Relaxed structures: amorphous SiO2/HfO2 with an oxide layer of 50% Ho and 50% Tc

Each slab has the added oxide between SiO2 below and HfO2 above. Learned potentials melted, quenched and relaxed it. DFT then relaxed only its middle, for up to 12 steps.

A slab (Hf24Ho4O116Si24Tc4), relaxed in r2SCAN:
172
Lattice="10.5 0 0 0 10.5 0 0 0 31" pbc="T T F"
O 8.124 0.929 5.294
O 7.974 6.078 5.438
O 9.106 3.44 5.494
O 7.489 8.835 5.511
O 5.513 0.102 5.607
O 0.269 1.223 5.566
Si 9.298 1.867 5.932
Si 7.098 10.354 5.956
O 2.879 0.58 6.106
O 4.642 2.486 6.199
Si 8.251 4.642 6.216
O 5.643 7.14 6.231
Si 7.268 7.373 6.191
O 6.774 4.021 6.416
O 1.047 9.253 6.37
Si 1.318 0.357 6.486
Si 4.408 0.924 6.49
O 4.247 4.987 6.453
O 2.831 7.26 6.55
Si 5.257 3.793 6.885
Si 4.265 6.544 6.873
Si 1.547 7.996 7.277
O 7.22 0.104 7.567
O 9.171 1.807 7.552
O 9.016 5.047 7.606
O 0.276 7.023 7.559
O 8.074 7.434 7.625
O 1.049 0.831 8.023
O 4.71 0.629 8.08
Si 9.333 6.546 8.179
O 5.75 8.758 8.384
O 5.366 3.629 8.498
O 4.401 6.579 8.495
Si 6.03 10.327 8.621
Si 10.263 1.562 8.704
O 2.059 8.61 8.684
O 2.837 3.448 9.057
O 0.19 3.042 9.191
Si 5.161 7.663 9.403
Si 4.333 3.528 9.753
O 9.406 6.616 9.797
O 9.762 0.624 9.92
Si 1.539 3.263 10.028
O 6.456 0.196 10.115
Si 2.519 8.411 10.192
O 6.322 7.064 10.326
O 4.123 8.449 10.368
O 2.013 6.968 10.643
O 4.502 2.182 10.7
O 1.773 1.891 10.84
O 4.475 4.685 10.879
O 1.308 4.476 11.039
O 1.923 9.662 10.97
O 9.611 8.82 11.222
Si 9.432 7.204 11.319
Si 9.635 10.433 11.382
Si 6.769 0.023 11.693
Si 1.794 0.561 11.726
Si 1.534 5.905 11.757
Si 6.589 7.429 11.891
O 8.268 0.481 12.036
O 6.588 9.011 12.139
Si 4.399 1.657 12.218
O 0.084 6.49 12.214
O 8.084 6.874 12.157
O 0.321 0.429 12.392
O 3.137 0.715 12.613
O 5.769 0.916 12.583
Hf 4.522 5.136 12.808
O 5.415 6.861 12.808
O 2.614 5.744 12.927
O 4.263 2.901 13.292
O 6.504 4.515 13.389
O 0.645 3.982 14.255
O 1.049 8.973 14.513
Si 4.243 3.019 14.976
O 4.451 4.646 15
O 8.519 3.517 15.177
Hf 6.596 4.435 15.212
Tc 10.114 4.176 15.549
O 2.952 2.391 15.591
O 5.698 2.606 15.717
O 6.308 6.398 15.861
O 9.93 5.849 15.954
O 2.167 6.903 16.066
Tc 1.294 8.401 16.063
O 0.232 3.37 16.93
O 10.283 8.242 16.911
O 2.263 9.481 16.972
O 4.31 0.343 17.26
O 8.337 1.667 17.347
O 0.508 0.829 17.492
O 7.67 7.806 17.455
Ho 2.694 1.904 17.599
Tc 6.207 6.821 17.585
O 4.775 7.895 17.622
O 7.778 5.263 17.694
Ho 6.035 1.435 17.793
O 5.177 5.351 18.033
Ho 2.979 6.209 18.09
Hf 9.391 6.6 18.112
Tc 9.654 1.305 18.399
O 2.436 3.987 18.41
O 0.809 6.001 18.421
O 4.583 2.714 18.521
Hf 3.947 9.6 18.743
O 2.645 0.44 19.389
O 10.059 2.605 19.449
O 2.776 7.994 19.442
O 5.68 10.332 19.448
O 9.218 10.456 19.374
O 6.634 6.82 19.467
Ho 7.216 4.371 19.721
O 9.375 5.117 19.695
O 9.411 7.804 19.71
Hf 0.896 4.408 19.793
O 6.912 2.212 19.86
Hf 3.914 3.735 20.081
O 2.729 5.513 20.312
O 2.008 2.874 20.672
O 5.339 4.944 20.862
Hf 6.008 0.9 21.167
Hf 9.468 9.33 21.207
Hf 2.534 1.023 21.319
O 4.403 2.261 21.316
Hf 9.458 6.387 21.347
Hf 2.429 7.222 21.313
Hf 6.178 6.848 21.422
O 4.357 7.542 21.63
O 0.63 5.18 21.689
O 7.747 5.238 21.741
O 0.481 7.862 21.655
O 7.768 10.439 21.732
O 0.748 10.466 21.694
O 8.002 7.855 21.776
O 4.199 10.335 21.762
O 2.513 1.105 23.414
O 6.014 1.105 23.416
O 9.514 1.098 23.418
O 9.517 6.348 23.421
O 2.514 6.356 23.419
O 6.013 6.358 23.421
O 2.515 3.83 23.615
O 6.018 3.832 23.609
O 9.516 3.822 23.612
O 2.515 9.079 23.616
O 6.013 9.079 23.615
O 9.514 9.072 23.602
Hf 0.764 4.944 23.904
Hf 4.266 4.948 23.9
Hf 7.768 4.946 23.903
Hf 0.763 10.192 23.896
Hf 4.264 10.196 23.901
Hf 7.765 10.194 23.897
Hf 2.513 2.357 25
Hf 6.015 2.361 24.998
Hf 9.514 2.355 25.003
Hf 2.514 7.607 25.005
Hf 6.014 7.611 25.006
Hf 9.514 7.609 25.001
O 0.763 1.062 25.368
O 4.261 1.067 25.371
O 7.763 1.065 25.369
O 0.762 3.504 25.432
O 4.267 3.508 25.424
O 7.765 3.507 25.429
O 0.767 6.315 25.375
O 4.263 6.317 25.374
O 7.765 6.317 25.374
O 0.759 8.757 25.427
O 4.265 8.759 25.433
O 7.768 8.759 25.425

A slab (Hf24Ho4O116Si24Tc4), relaxed in r2SCAN:
172
Lattice="10.5 0 0 0 10.5 0 0 0 31" pbc="T T F"
O 7.371 4.934 5.399
O 4.651 5.591 5.37
O 1.428 1.684 5.646
O 9.384 2.866 5.64
O 2.756 3.813 5.607
O 6.246 7.569 5.585
O 9.777 0.232 5.91
Si 6.162 5.963 5.888
O 4.251 1.66 6.072
Si 10.389 1.69 6.214
Si 8.045 3.649 6.227
Si 3.29 5.213 6.189
O 2.093 6.323 6.201
O 6.211 10.37 6.211
Si 2.782 2.344 6.294
O 6.855 2.518 6.25
O 8.3 8.687 6.358
O 0.492 8.458 6.548
Si 6.706 8.83 6.531
Si 5.757 1.38 6.686
Si 9.676 9.382 6.794
Si 1.117 7.121 7.24
O 6.214 5.723 7.493
O 8.59 4.231 7.667
O 3.717 4.89 7.719
O 10.267 6.33 7.726
O 10.495 1.789 7.846
O 2.528 2.356 7.913
O 6.161 8.542 8.028
O 5.701 1.542 8.298
O 9.468 9.701 8.364
O 0.676 4.146 8.53
Si 9.78 4.975 8.492
Si 5.046 5.304 8.525
O 2.06 7.514 8.511
Si 1.121 2.605 8.687
O 3.833 9.178 9.135
Si 5.18 8.272 9.272
O 5.416 4.017 9.428
O 4.853 6.655 9.421
Si 5.671 2.412 9.644
Si 2.353 8.673 9.595
O 1.186 9.812 9.643
Si 10.09 9.483 9.835
O 9.361 5.354 10.001
O 1.276 2.16 10.228
O 9.956 7.912 10.183
O 4.517 1.666 10.48
O 7.021 2.359 10.549
O 5.892 8.688 10.656
Si 9.785 6.578 11.024
O 2.4 8.026 11.037
O 9.29 10.235 11.039
Si 1.396 2.115 11.872
O 0.588 6.158 11.909
Si 4.389 1.27 12.043
O 8.605 6.501 12.111
Si 7.113 2.552 12.176
Si 5.325 8.783 12.205
O 2.92 1.829 12.39
O 4.487 7.339 12.438
O 4.475 10.166 12.358
Si 9.485 0.444 12.505
O 0.541 0.855 12.47
O 0.734 3.425 12.469
O 8.45 1.71 12.632
O 7.394 4.087 12.613
Hf 2.443 6.813 12.576
Ho 6.611 6.362 12.744
O 5.684 1.984 12.776
Ho 9.627 4.566 13.102
O 6.589 8.482 13.12
O 2.878 5.158 13.517
O 9.284 10.063 13.877
O 2.134 8.134 14.086
O 10.199 5.944 14.732
O 7.198 6.142 14.869
O 9.831 3.544 15.088
O 4.992 4.641 15.084
O 2.873 2.314 15.196
Hf 2.987 4.185 15.238
Si 8.804 10.131 15.433
O 1.071 10.284 15.436
O 7.273 0.26 15.479
O 7.395 3.07 15.522
Tc 2.282 9.14 15.514
O 4.67 7.167 15.556
O 3.753 10.014 15.672
Tc 5.828 5.979 15.921
Tc 10.235 4.861 16.181
O 1.527 5.221 16.29
O 8.904 8.779 16.281
O 9.35 0.906 16.382
Tc 7.467 1.784 16.595
O 2.042 8.227 16.932
Ho 3.627 1.472 16.987
O 8.899 5.717 16.951
O 5.838 1.582 17.195
O 6.466 7.299 17.338
O 3.513 3.682 17.357
O 5.966 4.953 17.376
O 10.444 3.609 17.533
Hf 8.511 7.664 17.903
O 1.786 0.988 18.018
O 8.29 2.364 18.032
O 3.662 6.347 18.164
Hf 10.408 1.651 18.325
O 10.375 7.287 18.419
Si 3.393 4.768 18.536
Hf 1.74 7.222 18.922
Hf 5.757 6.343 19.021
O 4.24 0.328 19.103
O 7.368 9.126 19.113
O 1.942 4.879 19.217
O 9.484 0.198 19.273
O 7.713 6.249 19.427
O 4.697 4.57 19.589
O 1.762 9.194 19.665
Hf 5.632 9.649 19.96
Hf 2.491 0.772 20.067
O 0.816 2.12 20.094
O 5.04 7.831 20.115
O 1.548 6.926 20.817
Hf 8.645 9.817 20.804
O 3.429 2.435 20.853
O 9.076 7.913 21.006
Ho 1.355 3.995 21.119
Hf 8.391 6.085 21.333
Hf 4.723 3.805 21.488
O 6.736 10.275 21.496
Hf 1.37 8.72 21.595
O 6.569 5.048 21.707
O 9.994 5.04 21.695
O 2.902 10.115 21.733
O 10.366 10.092 21.811
O 3.226 4.906 21.855
O 1.383 1.404 23.438
O 4.878 1.403 23.432
O 8.386 1.406 23.43
O 1.383 6.653 23.435
O 4.881 6.654 23.435
O 8.384 6.657 23.432
O 1.381 4.131 23.628
O 4.878 4.132 23.624
O 8.38 4.134 23.625
O 1.384 9.38 23.626
O 4.88 9.382 23.631
O 8.383 9.386 23.627
Hf 3.131 0 23.924
Hf 6.631 -0.001 23.917
Hf 10.134 0.002 23.919
Hf 3.13 5.252 23.92
Hf 6.63 5.251 23.918
Hf 10.13 5.251 23.918
Hf 1.381 2.667 25.02
Hf 4.879 2.666 25.014
Hf 8.381 2.665 25.013
Hf 1.381 7.916 25.018
Hf 4.881 7.915 25.019
Hf 8.382 7.918 25.015
O 3.132 1.377 25.392
O 6.632 1.376 25.383
O 10.131 1.376 25.39
O 3.131 3.818 25.446
O 6.628 3.815 25.439
O 10.128 3.817 25.444
O 3.131 6.626 25.39
O 6.633 6.626 25.387
O 10.132 6.628 25.386
O 6.631 9.067 25.443
O 10.132 9.069 25.444
O 3.13 9.067 25.45

A slab (Hf24Ho4O116Si24Tc4), relaxed in r2SCAN:
172
Lattice="10.5 0 0 0 10.5 0 0 0 31" pbc="T T F"
O 0.847 8.879 5.214
O 0.932 1.259 5.43
O 0.265 6.257 5.541
O 2.784 7.264 5.557
Si 1.23 7.497 5.985
O 1.045 3.868 6.135
Si 0.783 10.255 6.065
O 8.918 4.305 6.203
O 5.348 8.243 6.167
O 4.71 5.647 6.294
Si 10.377 4.962 6.448
Si 4.135 7.156 6.413
Si 1.398 2.364 6.559
O 9.794 10.191 6.662
O 8.168 1.87 6.785
O 2.973 2.084 6.861
O 4.761 0.127 6.951
O 6.418 3.913 6.981
O 2.071 10.156 7.084
Si 7.937 3.423 7.158
Si 5.804 9.42 7.235
O 7.31 9.97 7.166
Si 8.584 0.428 7.409
Si 3.33 0.616 7.49
Si 5.347 4.935 7.61
O 1.03 7.616 7.614
O 0.608 2.029 7.94
O 10.328 5.417 8.01
O 3.703 7.353 7.972
O 4.253 4.157 8.519
O 5.888 6.121 8.632
O 8.192 3.64 8.732
O 5.713 8.797 8.738
Si 0.256 6.779 8.779
O 9.165 0.664 8.931
Si 4.938 7.411 9.029
O 3.46 0.611 9.098
Si 0.274 0.994 9.238
O 9.664 7.707 9.569
O 0.475 9.947 9.825
O 1.292 6.359 9.979
Si 4.513 3.823 10.096
O 1.334 1.714 10.257
Si 7.681 3.508 10.264
O 6.114 3.95 10.358
Si 2.901 1.214 10.492
O 4.447 7.469 10.548
O 3.865 2.504 10.672
Si 10.044 8.905 10.658
O 7.814 2.021 10.884
O 3.772 4.957 10.97
O 8.51 4.514 11.249
O 3.151 0.172 11.645
Si 3.957 6.383 11.615
Si 1.122 6.701 11.553
O 8.785 9.249 11.594
O 0.626 8.243 11.728
O 0.152 5.702 12.295
O 2.567 6.843 12.293
Si 7.37 1.633 12.43
O 6.802 0.122 12.487
O 0.013 3.121 12.459
Si 9.622 4.47 12.505
O 0.49 0.392 12.746
O 5.065 6.282 12.781
O 6.358 2.759 12.924
O 6.841 8.042 12.919
Si 7.776 9.384 12.897
Ho 2.171 9.657 13.121
Si 10.318 1.722 13.311
O 8.69 1.608 13.379
Ho 6.662 4.72 13.478
O 8.717 4.721 13.79
Si 5.589 7.525 13.799
O 4.424 8.552 14.14
O 8.349 9.525 14.401
O 5.377 1.432 14.836
O 0.424 1.953 14.795
O 2.722 0.217 14.945
O 6.097 6.528 14.973
O 1.536 8.091 15.021
O 5.359 4.082 15.225
Tc 4.866 2.494 16.032
Ho 4.218 9.517 16.103
Hf 1.364 1.017 16.201
O 3.142 2.71 16.165
Hf 8.231 9.962 16.402
O 10.409 9.987 16.392
O 9.46 2.78 16.561
Tc 1.012 8.356 16.623
O 6.311 9.363 16.634
Hf 5.513 5.662 16.77
O 10.015 7.44 16.799
O 4.633 7.468 17.181
O 2.18 9.695 17.174
O 4.828 1.054 17.28
O 7.775 1.082 17.413
O 5.901 3.281 17.408
O 0.903 4.582 17.529
O 7.077 6.517 17.59
O 1.93 7.261 17.615
O 3.783 5.151 17.651
O 1.215 2.108 17.882
Tc 10.053 3.578 17.893
O 8.341 8.831 18.027
O 8.834 4.801 18.136
Hf 6.225 8.339 18.451
Ho 2.765 3.538 18.567
Hf 8.853 6.915 18.566
Hf 6.358 1.499 18.664
Hf 3.463 6.823 19.028
O 4.298 8.734 19.23
O 0.494 9.355 19.32
O 9.824 2.832 19.547
O 4.397 2.478 19.596
O 5.324 6.32 19.579
O 6.142 10.228 19.584
O 10.412 6.423 19.652
O 2.472 5.182 20.022
O 7.575 7.51 19.991
O 7.066 2.474 20.415
O 2.363 7.723 20.627
Tc 1.046 9.506 20.889
O 2.64 10.285 20.861
Hf 4.617 9.642 21.021
O 7.993 4.992 21.064
Hf 1.089 6.136 21.117
Hf 6.459 6.31 21.206
Hf 5.249 2.759 21.279
Hf 8.915 3.385 21.274
O 0.172 0.361 21.538
O 5.241 0.872 21.84
O 0.107 4.416 21.783
O 5.391 4.639 21.81
O 5.473 8.031 21.788
O 0.236 8.111 21.76
O 3.964 2.748 23.42
O 9.211 2.746 23.417
O 3.959 6.239 23.422
O 9.208 6.239 23.424
O 3.962 9.738 23.424
O 9.211 9.736 23.422
O 1.237 2.742 23.617
O 6.488 2.741 23.612
O 1.234 6.241 23.626
O 6.486 6.24 23.62
O 1.237 9.739 23.62
O 6.487 9.739 23.617
Hf 0.125 0.991 23.904
Hf 5.375 0.991 23.906
Hf 0.121 4.49 23.909
Hf 5.371 4.49 23.905
Hf 0.122 7.99 23.913
Hf 5.372 7.988 23.907
Hf 2.709 2.741 25.004
Hf 7.959 2.741 25.001
Hf 2.708 6.239 25.009
Hf 7.957 6.239 25.007
Hf 2.708 9.739 25.008
Hf 7.957 9.739 25.005
O 1.562 0.991 25.43
O 4.002 0.993 25.376
O 6.811 0.992 25.43
O 9.251 0.993 25.371
O 1.559 4.489 25.436
O 4 4.49 25.379
O 6.809 4.489 25.43
O 9.25 4.489 25.381
O 1.559 7.992 25.44
O 3.999 7.989 25.377
O 6.809 7.991 25.433
O 9.249 7.99 25.382
